Relaxed point defects in Ag8Ru8O27 (P1)

Each is one defect in a periodic cell, named by the atoms that it adds and removes. Nearby atoms may have rearranged, and its site needn't be the most stable one. Unless it was free, the lattice is the bulk crystal's, which may come from another functional.

One O vacancy (Ag16O53Ru16, net moment 6.1 μB), relaxed in r2SCAN:
85
Lattice="7.0385 -7.121 0.0099 -7.2131 -7.1458 0.0185 6.8549 0.0033 -9.9377" pbc="T T T"
Ag 6.773 -10.706 -9.877
Ag -0.3 -7.154 -9.899
O 3.93 -5.337 -9.858
O 10.969 -5.341 -9.874
O 11.745 -7.672 -8.985
O 4.673 -7.622 -8.898
O 8.966 -3.936 -8.767
O 8.918 -11.042 -8.697
O 6.747 -9.09 -8.589
O 2.016 -6.729 -8.583
O 6.807 -1.872 -8.613
O 9.123 -6.786 -8.537
O 4.359 -3.227 -8.452
O 4.282 -10.407 -8.406
O 6.963 -5.324 -8.27
O 6.895 -12.439 -8.15
Ag 1.497 -8.934 -7.568
Ru 5.125 -8.87 -7.579
Ru 5.202 -1.753 -7.613
Ag 8.65 -8.898 -7.529
Ag 4.989 -12.453 -7.417
Ru 1.54 -5.314 -7.399
Ag 5.101 -5.334 -7.447
Ru 8.641 -5.32 -7.444
O -1.232 -7.388 -6.691
O 5.96 -7.382 -6.702
O 3.44 -8.435 -6.612
O 3.572 -1.278 -6.618
O 3.201 -12.625 -6.457
O 5.634 -10.144 -6.361
O 3.333 -5.509 -6.43
O 5.713 -3.041 -6.417
O 1.114 -10.998 -6.121
O 1.211 -3.887 -6.058
O 1.277 -6.78 -5.957
O 8.396 -6.791 -5.956
Ru 3.087 -7.153 -5.176
O -0.924 -5.317 -5.238
O 6.235 -5.303 -5.23
Ru 10.196 -7.089 -5.136
Ag 3.053 -10.648 -4.983
Ru -0.465 -7.111 -4.987
Ru 6.674 -7.112 -4.967
Ag 3.222 -3.472 -5.048
Ru 6.65 -10.677 -4.907
Ru 6.776 -3.536 -4.941
O -0.016 -8.883 -4.704
O 7.116 -8.894 -4.623
O 4.886 -7.431 -4.281
O -2.222 -7.405 -4.208
O 2.555 -8.5 -4.108
O 2.666 -1.378 -4.136
O 2.708 -12.869 -3.827
O 4.994 -10.564 -3.827
O 2.886 -5.711 -3.788
O 5.138 -3.389 -3.845
O 0.641 -10.985 -3.377
O 0.373 -6.651 -3.311
O 7.459 -6.656 -3.297
O 0.594 -3.915 -3.251
Ag 4.842 -8.877 -2.683
Ag -2.192 -8.866 -2.65
Ru 1.56 -5.382 -2.573
Ag -2.151 -5.316 -2.607
Ag 5.108 -5.256 -2.552
Ru 1.35 -12.523 -2.435
Ag 1.231 -8.935 -2.216
Ag 1.382 -1.798 -2.244
O 2.443 -11.231 -1.557
O 4.566 -7.191 -1.622
O 2.49 -4.012 -1.601
O -2.259 -7.218 -1.488
O -5.007 -6.866 -1.372
O 1.824 -6.655 -1.201
O -0.061 -12.386 -1.141
O -2.052 -10.263 -1.118
O -1.974 -3.124 -1.134
O 2.788 -8.901 -0.281
O -4.223 -8.921 -0.172
Ag 0.043 -3.64 -0.158
Ru -3.587 -10.701 -0.056
Ru -3.607 -7.108 -0.087
Ag -0.126 -7.078 -0.105
Ru 3.471 -7.118 -0.083
Ru -3.524 -3.566 -0.093
